Relaxed surfaces of Pd3Pb3Bi4 (I422)

Miller indices refer to the conventional cell with roughly a = 6.9 Å, c = 41.7 Å. A slab's termination, or an adsorbate's site, needn't be the most stable one. Unless it was free, the lattice is the bulk crystal's, which may come from another functional.

A (001) slab (16 Bi, 12 Pb and 12 Pd atoms), relaxed in r2SCAN+rVV10 with the first 23 atoms held:
40
Lattice="6.8781 0 0 0 6.8781 0 0 0 33.8324" pbc="T T F"
Pd 0 0 11.709
Bi 2.29 1.183 13.21
Bi 5.695 2.29 13.21
Bi 1.183 4.588 13.21
Bi 4.588 5.695 13.21
Pd 0 0 14.632
Pd 3.439 3.439 14.698
Pb 4.577 1.122 16.159
Pb 1.122 2.301 16.159
Pb 5.756 4.577 16.159
Pb 2.301 5.756 16.159
Pd 0 0 17.647
Pd 3.439 3.439 17.647
Pb 2.301 1.122 19.136
Pb 5.756 2.301 19.136
Pb 1.122 4.577 19.136
Pb 4.577 5.756 19.136
Pd 3.439 3.439 20.597
Pd 0 0 20.663
Bi 4.588 1.183 22.085
Bi 1.183 2.29 22.085
Bi 5.695 4.588 22.085
Bi 2.29 5.695 22.085
Pb 2.191 1.191 7.238
Pb 5.687 2.191 7.238
Pb 1.191 4.687 7.238
Pb 4.687 5.687 7.238
Pd 3.439 3.439 8.698
Pd 0 0 8.817
Bi 4.573 1.149 10.111
Bi 1.149 2.305 10.111
Bi 5.73 4.573 10.111
Bi 2.305 5.73 10.111
Pd 0 0 23.53
Pd 3.439 3.439 23.722
Bi 2.269 1.13 25.118
Bi 5.748 2.269 25.118
Bi 1.13 4.609 25.118
Bi 4.609 5.748 25.118
Pd 0 0 26.287

A (001) slab (16 Bi, 12 Pb and 12 Pd atoms), relaxed in r2SCAN+rVV10 with the first 23 atoms held:
40
Lattice="6.8781 0 0 0 6.8781 0 0 0 33.7934" pbc="T T F"
Pd 0 0 11.668
Pd 3.439 3.439 11.668
Pb 4.561 1.138 13.156
Pb 1.138 2.317 13.156
Pb 5.74 4.561 13.156
Pb 2.317 5.74 13.156
Pd 0 0 14.617
Pd 3.439 3.439 14.683
Bi 2.256 1.149 16.105
Bi 5.729 2.256 16.105
Bi 1.149 4.622 16.105
Bi 4.622 5.729 16.105
Pd 3.439 3.439 17.606
Bi 4.621 1.141 19.104
Bi 1.141 2.257 19.104
Bi 5.737 4.621 19.104
Bi 2.257 5.737 19.104
Pd 3.439 3.439 20.516
Pd 0 0 20.623
Pb 2.301 1.138 22.085
Pb 5.74 2.301 22.085
Pb 1.138 4.577 22.085
Pb 4.577 5.74 22.085
Bi 4.587 1.151 7.272
Bi 1.151 2.291 7.272
Bi 5.727 4.587 7.272
Bi 2.291 5.727 7.272
Pd 0 0 8.612
Pd 3.439 3.439 8.628
Pb 2.296 1.137 10.147
Pb 5.741 2.296 10.147
Pb 1.137 4.582 10.147
Pb 4.582 5.741 10.147
Pd 0 0 23.492
Pd 3.439 3.439 23.631
Bi 4.603 1.12 25.058
Bi 1.12 2.275 25.058
Bi 5.758 4.603 25.058
Bi 2.275 5.758 25.058
Pd 0 0 26.251

A (110) slab (48 Bi, 36 Pb and 36 Pd atoms), relaxed in r2SCAN+rVV10 with the first 54 atoms held:
120
Lattice="9.727 0 0 -4.8635 20.8346 0 0 0 29.1086" pbc="T T F"
Pb 5.697 1.489 12.134
Pb 8.893 1.489 12.111
Bi 0.783 4.438 12.147
Bi 4.081 4.438 12.098
Bi 5.653 7.437 12.094
Pb 0.822 10.417 12.123
Pb 4.042 10.417 12.123
Bi -0.79 13.398 12.094
Bi 0.783 16.397 12.098
Bi 4.081 16.397 12.147
Pb -4.03 19.346 12.111
Pb -0.834 19.346 12.134
Bi -0.79 7.437 12.152
Bi 5.653 13.398 12.152
Pb 2.443 1.489 13.721
Pb -2.432 10.417 13.733
Pb 2.42 19.346 13.721
Bi 7.32 4.438 13.771
Bi 2.403 7.437 13.765
Bi 2.461 13.398 13.765
Bi -2.456 16.397 13.771
Pd 0 0 14.554
Pd 4.864 0 14.554
Pd 0 2.949 14.554
Pd 4.864 3.015 14.554
Pd 4.864 5.939 14.554
Pd 4.864 8.848 14.554
Pd 0 8.955 14.554
Pd 4.864 11.88 14.554
Pd 0 11.987 14.554
Pd 0 14.896 14.554
Pd 0 17.819 14.554
Pd 4.864 17.885 14.554
Bi 2.407 4.438 15.337
Bi 7.324 7.437 15.344
Bi -2.461 13.398 15.344
Bi 2.456 16.397 15.337
Pb 7.284 1.489 15.388
Pb 2.432 10.417 15.376
Pb -2.42 19.346 15.388
Pb 0.834 1.489 16.998
Pb 4.03 1.489 16.975
Bi -0.783 4.438 16.962
Bi 5.647 4.438 17.01
Bi 0.79 7.437 16.957
Bi 4.074 7.437 17.015
Pb -0.822 10.417 16.986
Pb 5.685 10.417 16.986
Bi 0.79 13.398 17.015
Bi 4.074 13.398 16.957
Bi -0.783 16.397 17.01
Bi 5.647 16.397 16.962
Pb 0.834 19.346 16.975
Pb 4.03 19.346 16.998
Bi 0.563 7.483 7.45
Bi 4.3 13.352 7.45
Bi -0.594 4.369 7.453
Bi 5.458 16.465 7.453
Pb 7.321 1.488 8.741
Bi 2.244 4.387 8.695
Bi 7.476 7.469 8.705
Pb 2.432 10.417 8.664
Bi -2.612 13.366 8.705
Bi 2.619 16.448 8.695
Pb -2.458 19.347 8.741
Pd 0.007 5.93 9.709
Pd 4.856 14.905 9.709
Pd -0.018 2.974 9.832
Pd 4.882 17.861 9.832
Pd 0 0 9.882
Pd 4.864 0 9.875
Pd 4.934 2.844 9.875
Pd 0.037 8.848 9.853
Pd 4.808 9.07 9.873
Pd 0.056 11.765 9.873
Pd 4.827 11.987 9.853
Pd -0.07 17.99 9.875
Bi 2.541 7.441 10.325
Bi 2.322 13.394 10.325
Pb 2.428 1.495 10.374
Bi 7.218 4.439 10.351
Pb -2.432 10.417 10.36
Bi -2.354 16.396 10.351
Pb 2.435 19.339 10.374
Pb 2.432 10.417 18.595
Pb 7.302 1.369 18.658
Pb -2.438 19.466 18.658
Bi 2.462 4.364 18.89
Bi 7.229 7.47 18.91
Bi -2.365 13.364 18.91
Bi 2.401 16.47 18.89
Pd 4.858 2.875 19.278
Pd -0.09 2.99 19.311
Pd 0.044 8.8 19.318
Pd 4.854 9.053 19.314
Pd 0.01 11.781 19.314
Pd 4.819 12.034 19.318
Pd 4.953 17.845 19.311
Pd 0.006 17.959 19.278
Pd 4.864 0 19.392
Pd 0.017 5.911 19.365
Pd 4.847 14.924 19.365
Pd 0 0 19.451
Bi 7.212 4.18 20.378
Bi -2.348 16.654 20.378
Bi 2.46 7.773 20.496
Pb -2.432 10.417 20.503
Bi 2.404 13.061 20.496
Pb 2.427 1.462 20.595
Pb 2.436 19.373 20.595
Bi 0.83 4.463 21.63
Bi -0.802 7.33 21.628
Bi 5.666 13.505 21.628
Bi 4.034 16.372 21.63
Pb 5.55 1.583 21.733
Pb 0.745 10.342 21.741
Pb 4.119 10.492 21.741
Pb -0.687 19.252 21.733
Pb 8.871 1.61 21.761
Pb -4.007 19.225 21.761

A (103) slab (32 Bi, 24 Pb and 24 Pd atoms), relaxed in r2SCAN+rVV10 with the first 30 atoms held:
80
Lattice="6.8781 0 0 -3.439 23.2492 0 0 0 26.6115" pbc="T T F"
Pd 0 16.401 11.103
Pb 1.138 11.367 11.177
Pd 3.439 9.455 11.501
Bi 2.298 14.534 11.497
Bi 2.256 4.486 11.597
Bi 1.141 7.666 11.934
Pd 0 2.643 11.965
Pb -2.301 20.887 12.072
Pb 2.317 0.829 12.337
Pd 0 19.021 12.4
Bi -1.182 14.039 12.498
Pd 3.439 12.172 12.846
Bi -2.29 17.221 12.829
Bi 4.621 7.171 12.935
Pb -1.138 10.356 13.218
Pb 5.74 0.306 13.394
Bi 4.622 3.467 13.655
Pd 0 21.723 13.739
Bi 1.183 16.73 13.822
Pb 2.301 19.891 14.083
Pb 2.301 9.841 14.259
Bi 1.182 13.026 14.542
Bi 1.149 2.976 14.648
Pd 0 8.025 14.631
Bi 2.257 6.158 14.979
Pd 3.439 1.176 15.077
Pb -1.122 19.368 15.14
Pb -2.301 22.559 15.405
Bi 4.58 12.531 15.543
Pd 3.439 17.554 15.512
Pb 5.433 3.285 7.32
Bi 4.449 6.404 7.59
Bi 1.215 19.872 7.866
Pb 2.357 22.918 7.913
Pd 3.52 1.341 8.078
Pb 2.005 12.884 8.139
Bi 1.465 6.122 8.321
Bi 0.961 15.934 8.44
Pb -1.283 22.215 8.623
Bi 2.355 9.231 8.744
Pd 0.041 10.946 8.785
Pb 1.088 2.359 9.123
Pd 3.397 4.137 9.066
Bi -2.003 15.565 9.21
Pd 3.356 20.653 9.533
Bi -1.178 18.84 9.678
Bi -1.213 8.66 9.754
Pb 4.5 11.977 9.978
Pd -0.008 13.692 9.968
Pd 3.435 6.833 10.258
Bi 5.849 4.956 10.378
Pb 4.633 1.827 10.456
Bi 2.226 18.244 10.612
Pd 0.023 0.041 10.663
Pb 0.977 21.496 10.926
Bi -1.304 15.688 15.664
Pd 0.03 10.761 15.965
Pb 4.665 8.862 16.119
Bi 5.842 5.712 16.229
Pd 3.495 3.835 16.306
Pd 3.428 20.185 16.732
Pb 1.002 21.944 16.672
Bi 5.672 1.986 16.815
Bi 2.374 15.283 17.144
Pd -0.039 13.406 17.188
Pb 1.205 18.507 17.355
Pd 3.4 6.549 17.509
Pb 1.125 8.331 17.498
Bi 2.222 11.661 17.711
Bi 2.369 1.329 17.82
Pd 3.418 22.928 17.775
Pd -0.141 16.167 18.064
Bi 1.499 4.531 18.232
Pb -2.434 17.841 18.235
Pd 3.605 9.368 18.5
Pb -1.502 21.107 18.558
Bi -1.004 11.105 18.677
Bi 4.467 4.26 18.992
Bi -1.99 14.251 18.968
Pb 5.448 7.37 19.256

A (101) slab (32 Bi, 24 Pb and 24 Pd atoms), relaxed in r2SCAN+rVV10 with the first 34 atoms held:
80
Lattice="6.8781 0 0 -3.439 21.1165 0 0 0 28.5986" pbc="T T F"
Bi -2.29 14.865 11.548
Pd 3.439 1.295 11.595
Pb 1.138 8.783 11.677
Pb 2.301 17.785 11.968
Pd 3.439 4.179 12.071
Bi -1.182 11.724 12.16
Pd 3.439 7.05 12.544
Pb -2.301 20.722 12.453
Bi 1.183 14.685 12.641
Bi 5.729 2.505 12.993
Pd 3.439 10.041 13.038
Pb -1.122 17.593 13.131
Bi 1.141 5.465 13.48
Pb 1.122 20.53 13.616
Pb -1.138 8.413 13.923
Pd 3.439 15.966 14.016
Bi 2.256 2.325 14.086
Bi 1.182 11.353 14.411
Pd 3.439 18.876 14.497
Bi 4.621 5.283 14.582
Bi -1.183 14.311 14.907
Pd 0 0.67 14.977
Pb 2.301 8.223 15.07
Pb 1.122 17.222 15.377
Bi 4.58 11.171 15.513
Pb -1.122 20.16 15.862
Pd 0 6.595 15.955
Bi 2.29 14.13 16
Bi 4.622 1.951 16.353
Pd 0 9.586 16.449
Pb -2.301 17.03 16.54
Bi 2.257 4.911 16.833
Pd 0 12.457 16.922
Pb 2.301 19.968 17.025
Bi 0.905 12.383 7.691
Pd 3.502 17.072 7.855
Bi -1.003 15.566 8.075
Pb 2.006 9.4 8.306
Pd 3.443 19.883 8.271
Pb 1.007 18.311 8.384
Bi 4.805 12.206 8.506
Pd -0.078 1.567 8.72
Pb 2.447 0.255 8.872
Bi 2.242 15.108 9.214
Bi 4.476 3.041 9.503
Pd 0.057 7.719 9.495
Pd -0.064 10.687 9.798
Pb -2.14 18.172 9.935
Bi 2.365 6.059 9.98
Pd -0.181 13.61 10.057
Pb 4.496 8.991 10.348
Pb 2.177 21.002 10.387
Bi 1.205 2.979 10.644
Pd 0.091 16.438 10.633
Bi 2.351 11.799 10.853
Bi 5.694 5.761 11.057
Pd 0.016 19.44 11.079
Pb 4.653 7.812 17.156
Pd 0.015 15.384 17.267
Bi 1.072 1.758 17.526
Bi 2.275 10.857 17.858
Pd -0.003 18.323 17.867
Bi 5.839 4.798 18.139
Pd 3.422 0.192 18.246
Bi -2.093 13.718 18.42
Pb 1.089 7.652 18.622
Pb 2.224 16.629 18.812
Pd 3.477 3.04 18.867
Bi -1.049 10.525 18.998
Pd 3.431 5.983 19.138
Pd 3.542 8.897 19.346
Pb -2.223 19.622 19.294
Bi 0.983 13.64 19.374
Bi 5.545 1.311 19.865
Pb -0.865 16.384 19.896
Bi 1.497 4.387 20.441
Pb 0.867 19.459 20.4
Pb 5.47 7.308 20.629
Bi 2.439 1.153 20.785
Bi 4.458 4.306 21.242
